Relaxed structures: amorphous Co62B28Si10

A learned potential made each cell by melting and quenching, and DFT then relaxed it at 0 K.

A cell of the glass, with its volume free (28 B, 62 Co and 10 Si atoms), relaxed in r2SCAN:
100
Lattice="9.7265 0 0 0 9.7265 0 0 0 9.7265" pbc="T T T"
Co 2.729 4.568 0.085
Si 7.435 1.569 0.16
Co 7.194 5.013 0.345
Co 4.892 1.714 0.516
Co 8.844 9.487 0.541
Co 4.893 8.935 0.588
B 8.662 3.418 0.938
Si 7.07 8.062 0.898
Co 1.16 8.194 0.879
Co 4.836 4.247 1.219
Si 1.042 5.917 1.154
Co 5.531 6.549 1.294
Co 2.748 0.26 1.501
B 1.106 1.399 1.462
Co 0.976 3.409 1.647
Co 3.209 7.251 1.611
Si 3.14 2.646 1.814
Co 6.934 3.168 1.87
Co 8.978 7.449 2.026
Co 6.657 0.522 2.141
Co 8.892 1.672 2.108
B 4.631 0.503 2.19
Co 8.664 5.077 2.197
B 6.479 5.115 2.291
Co 2.809 5.005 2.437
B 8.283 9.191 2.7
Si 5.178 8.16 2.766
B 2.296 8.633 2.848
Co 0.564 9.58 2.827
Co 4.984 2.248 3.204
Co 1.249 6.909 3.223
Co 7.075 6.784 3.315
B 4.312 4.058 3.405
B 6.979 2.109 3.495
Si 0.873 4.678 3.467
Co 4.75 5.951 3.536
Co 8.702 3.272 3.774
Co 2.645 3.099 4.09
Co 6.57 4.312 4.098
B 7.046 8.719 4.12
Co 5.174 0.07 4.225
Co 2.557 0.433 4.303
Co 8.125 0.728 4.312
Si 0.608 1.748 4.254
Co 3.41 7.81 4.286
Co 9.095 8.126 4.404
B 1.441 8.468 4.515
Co 8.847 5.693 4.68
Co 2.567 5.548 4.917
B 0.858 6.743 5.185
B 7.6 7.162 5.252
Co 5.659 7.668 5.35
Co 6.262 2.24 5.372
Si 4.002 1.761 5.491
Co 0.787 3.956 5.49
Co 4.646 4.205 5.522
B 7.997 4.088 5.568
B 4.218 6.345 5.606
B 3.828 9.085 5.735
Co 8.771 2.345 6.043
Co 0.451 9.631 6.004
B 2.735 3.787 6.131
Co 1.689 2.002 6.296
Co 7.678 8.95 6.254
Co 2.12 7.736 6.444
B 7.262 1.086 6.505
Co 7.029 5.665 6.494
B 6.48 3.696 6.627
Co 5.39 0.206 6.67
B 1.34 5.72 6.67
Co 9.314 7.142 6.793
Co 9.252 4.779 7.079
B 5.242 6.331 7.055
B 6.295 7.941 7.181
Co 2.915 0.277 7.333
Co 3.388 5.497 7.275
B 0.069 2.699 7.636
Co 3.867 2.751 7.606
Co 4.348 8.03 7.674
Co 8.627 0.83 7.918
Co 1.642 3.891 7.893
B 1.037 1.13 7.968
Co 6.073 2.029 7.997
B 8.441 8.548 8.105
Co 5.51 4.497 8.199
B 7.963 5.593 8.326
Co 0.727 8.804 8.259
Co 7.894 3.386 8.381
B 4.514 0.609 8.569
Co 1.586 6.493 8.635
Co 6.403 6.81 8.723
Co 6.624 9.344 8.658
Si 2.889 8.671 9.24
Si 4.179 6.329 9.267
Co 2.514 2.023 9.358
Co 9.654 4.644 9.436
Co 8.925 7.062 9.367
Co 0.057 2.126 9.559
B 1.213 0.413 9.687
B 6.097 3.257 9.68

A cell of the glass, with its volume free (28 B, 62 Co and 10 Si atoms), relaxed in r2SCAN:
100
Lattice="9.7312 0 0 0 9.7312 0 0 0 9.7312" pbc="T T T"
Co 7.714 6.871 0.102
Co 0.123 5.243 0.177
Co 1.202 8.569 0.185
Co 6.966 0.575 0.343
B 1.804 2.008 0.597
Co 5.168 6.658 0.748
B 0.372 3.193 0.847
Co 4.955 9.092 0.861
B 7.047 2.528 0.959
Si 5.44 3.996 0.971
B 6.76 8.353 1.063
Co 8.726 8.917 1.103
Co 2.305 4.009 1.323
Co 2.31 6.47 1.332
Co 7.532 5.019 1.373
B 0.705 0.349 1.456
Co 2.791 0.346 1.511
Co 5.095 1.658 1.64
Co 8.642 1.618 1.704
B 3.928 5.306 1.7
Si 9.576 6.839 1.729
B 3.107 2.281 1.888
B 8.68 3.56 1.994
Co 1.153 2.082 2.575
Co 0.488 4.741 2.646
Co 7.441 7.241 2.653
Co 1.329 8.398 2.677
B 4.405 0.056 2.809
Co 6.824 3.067 2.815
Co 4.085 7.655 2.813
Co 6.361 9.447 2.816
Co 4.277 3.546 2.878
Co 5.582 5.695 2.903
Co 9.341 0.065 3.286
B 1.452 6.474 3.27
B 2.304 3.518 3.514
Co 3.097 5.478 3.49
B 2.862 9.21 3.675
Co 3.203 1.46 3.818
Co 7.74 5.036 3.77
B 1.364 0.534 4.04
Si 7.567 1.261 4.036
Co 9.177 2.986 3.966
B 5.969 7.781 4.042
Co 9.444 6.801 4.131
Co 5.395 1.796 4.33
Si 5.698 4.139 4.609
Co 7.782 8.722 4.681
B 7.269 6.728 4.789
Co 2.382 7.493 4.839
Co 4.522 9.113 4.835
Co 1.303 4.933 4.962
Co 1.473 2.418 5.104
Co 4.675 6.389 5.101
Co 3.511 3.778 5.25
Si 0.371 8.543 5.378
Co 9.306 1.023 5.624
Co 7.481 2.972 5.616
Si 8.859 5.001 5.636
Co 2.221 0.116 5.866
B 4.279 1.21 5.934
Co 6.386 0.618 6.231
B 3.792 7.783 6.316
Co 6.149 7.906 6.255
Co 6.67 5.347 6.351
Co 8.486 7.221 6.538
B 8.191 9.28 6.51
Co 5.312 3.141 6.706
B 1.869 3.948 6.665
Co 2.95 5.728 6.751
Co 9.626 3.204 6.913
B 1.006 1.463 7.14
Co 2.945 2.134 7.066
Co 0.6 5.631 7.245
B 4.778 5.022 7.303
Co 2.18 7.924 7.522
Co 4.322 9.392 7.465
B 7.263 3.46 7.572
B 3.472 3.88 7.627
Co 0.212 9.357 7.566
Co 8.067 1.453 7.707
B 4.706 1.593 7.818
B 6.787 6.873 7.937
Co 4.694 6.921 7.983
B 6.156 0.569 8.234
Si 8.361 5.247 8.152
Co 7.57 8.812 8.28
Co 2.267 0.528 8.649
Si 9.539 7.384 8.638
Co 1.501 3.499 8.737
Co 6.24 5.001 8.782
Si 1.975 6.088 8.898
Co 6.107 2.531 8.968
B 6.029 7.924 9.188
Co 3.821 4.978 9.295
B 4.856 0.907 9.44
Co 0.083 1.249 9.379
Co 8.42 3.288 9.367
Co 3.61 2.48 9.485
Si 3.346 8.066 9.58

A cell of the glass, with its volume free (28 B, 62 Co and 10 Si atoms), relaxed in r2SCAN:
100
Lattice="9.7279 0 0 0 9.7279 0 0 0 9.7279" pbc="T T T"
Si 7.436 6.89 0.096
Si 0.996 6.945 0.235
Co 4.695 8.107 0.282
Co 6.846 1.168 0.375
Co 9.116 5.232 0.417
Co 2.027 1.201 1.095
Co 8.361 2.983 1.097
Co 0.912 3.316 1.183
B 8.513 9.588 1.203
Co 6.029 3.386 1.286
B 7.281 4.886 1.268
Si 2.441 4.991 1.27
Co 5.586 6.125 1.329
Co 0.779 8.868 1.481
Co 3.583 3.011 1.649
Co 2.894 7.09 1.64
Co 6.837 8.64 1.656
Si 5.168 1.191 1.958
Co 3.465 9.335 2.133
Co 9.672 1.28 2.299
B 4.902 7.844 2.27
B 8.714 8.145 2.312
B 9.406 4.726 2.403
Co 7.845 6.365 2.45
Co 0.542 6.633 2.486
Co 7.316 1.418 2.736
B 5.912 4.808 2.746
B 1.846 2.32 2.875
B 1.958 8.118 3.074
Co 7.66 4.044 3.24
Co 1.543 4.407 3.336
Co 3.917 5.114 3.262
B 2.193 6.326 3.53
B 5.407 6.44 3.461
B 6.72 7.725 3.48
B 0.229 8.63 3.466
Co 1.593 0.307 3.633
Co 5.378 2.987 3.555
B 3.233 3.297 3.642
Co 3.66 1.394 3.671
B 7.453 9.36 3.677
Co 9.514 2.903 3.829
Co 5.406 9.348 3.769
Co 3.738 7.552 3.991
B 7.416 6.092 4.38
Co 9.385 5.501 4.511
Co 8.976 0.645 4.615
Co 8.468 7.825 4.562
Co 7.296 2.361 4.914
Co 6.039 4.818 4.885
Co 1.941 2.358 4.969
Co 1.296 7.75 4.956
B 4.341 5.899 5.138
B 0.875 3.97 5.315
Co 5.924 7.305 5.292
Si 5.197 1.427 5.408
Co 3.987 3.717 5.511
B 8.173 4.093 5.475
Co 2.206 5.509 5.471
Co 3.235 9.529 5.468
Co 6.985 9.615 5.682
Si 1.103 0.461 5.916
B 5.064 8.974 6.141
Co 9.432 2.528 6.311
B 0.011 6.823 6.251
Co 7.635 5.838 6.443
Co 3.546 7.339 6.405
B 7.668 1.532 6.631
Co 6.186 3.424 6.843
Co 0.112 4.913 6.868
Si 8.05 8.099 6.873
Co 2.074 3.491 7.052
Co 3.832 1.82 7.173
Co 5.033 5.58 7.158
B 1.551 6.405 7.268
Co 9.103 0.342 7.38
B 2.99 5.271 7.449
Co 1.481 8.438 7.399
B 8.133 4.188 7.507
B 4.116 3.8 7.581
Co 6.052 0.779 7.713
Co 5.916 7.882 7.765
Co 3.863 9.184 7.826
Co 1.746 1.02 8.172
Co 9.295 6.937 8.269
Co 7.812 2.442 8.397
Si 0.223 3.164 8.597
Co 3.097 6.895 8.713
Co 5.36 2.771 8.948
Co 6.75 4.822 8.942
Co 1.552 4.956 8.925
B 5.255 6.435 9.039
B 0.246 8.84 9.036
Co 7.864 8.956 9.049
Si 2.78 2.842 9.21
B 5.908 9.318 9.289
Co 4.123 4.788 9.428
Co 4.204 0.89 9.653
Co 9.517 1.081 9.693
Si 2.511 8.937 9.651

A cell of the glass, with its volume free (28 B, 62 Co and 10 Si atoms), relaxed in r2SCAN:
100
Lattice="9.7525 0 0 0 9.7525 0 0 0 9.7525" pbc="T T T"
Si 8.992 0.861 0.248
Co 9.303 3.129 0.211
B 8.485 7.619 0.318
Co 1.725 6.874 0.451
B 4.921 4.511 0.749
Co 7.011 4.43 0.779
B 6.817 0.938 0.884
Co 1.072 4.633 0.994
Co 6.719 7.021 0.968
Co 4.024 6.312 1.072
Si 1.477 2.396 1.337
Co 5.405 2.549 1.313
Si 1.255 8.92 1.319
Co 3.137 0.669 1.411
B 7.764 2.57 1.356
B 3.621 8.38 1.392
Co 8.708 9.058 1.799
Co 5.531 9.347 1.763
B 2.36 5.649 1.939
Co 9.385 6.526 1.908
Co 3.247 3.833 2.021
Co 9.443 1.746 2.525
Co 8.87 4.109 2.512
B 6.847 3.437 2.635
Co 5.32 4.86 2.685
B 4.702 1.14 2.83
Co 7.046 1.357 2.766
Si 7.307 5.833 2.786
Co 2.419 7.386 2.861
Co 4.928 7.326 2.953
B 1.01 3.06 3.33
Co 2.759 1.918 3.432
Co 1.2 5.013 3.434
B 3.488 5.649 3.356
Co 7.032 8.249 3.38
Co 1.137 9.545 3.455
Co 3.72 9.305 3.579
Co 5.277 2.69 3.798
Si 9.258 8.065 3.816
Co 8.554 0.554 4.41
B 0.723 1.612 4.417
Co 5.942 0.338 4.531
Co 7.066 4.12 4.535
Co 8.753 5.95 4.478
Co 9.339 3.362 4.791
Co 6.104 6.324 4.762
B 6.994 2.047 4.91
B 2.457 5.334 4.894
Co 1.201 6.975 4.938
B 5.45 8.179 4.891
B 2.369 8.557 4.889
Co 4.31 4.562 4.951
Co 3.675 6.953 5.197
Co 1.996 3.348 5.283
Co 2.12 0.647 5.489
Si 4.017 1.801 5.455
B 0.585 5.063 5.535
B 5.766 3.153 5.807
Co 7.595 8.295 5.777
Co 0.164 9.025 5.892
Co 4.181 9.237 5.958
B 7.416 0.702 6.071
B 8.343 4.763 6.097
B 7.499 6.335 6.249
Co 0.367 1.848 6.5
Co 7.751 2.801 6.662
Co 6.21 4.885 6.782
Co 9.489 6.634 6.785
Co 2.191 5.367 6.866
B 4.308 5.626 6.926
Co 2.075 8.171 6.922
Co 5.749 1.385 6.996
Co 4.083 3.492 7.034
Co 5.488 7.366 6.964
B 1.273 0.164 7.405
Co 0.045 4.169 7.397
B 6.883 9.316 7.378
Co 8.674 0.411 7.642
Co 3.269 0.954 7.623
Si 1.988 3.089 7.697
B 3.856 8.437 7.726
B 5.248 9.383 7.829
B 9.102 2.348 8.181
B 1.257 6.806 8.203
Co 7.477 7.102 8.213
Si 7.788 4.505 8.388
Co 3.362 6.697 8.445
Si 5.472 3.363 8.72
B 1.383 5.08 8.792
Co 5.501 5.744 8.933
Co 1.157 1.337 8.969
Co 0.186 8.49 8.957
Co 7.224 2.13 9.097
Co 9.362 5.958 9.233
Co 3.258 4.439 9.275
Co 2.671 9.012 9.255
Co 5.084 0.824 9.407
Co 7.208 9.184 9.413
Si 3.337 2.219 9.521
Co 4.958 8.107 9.488
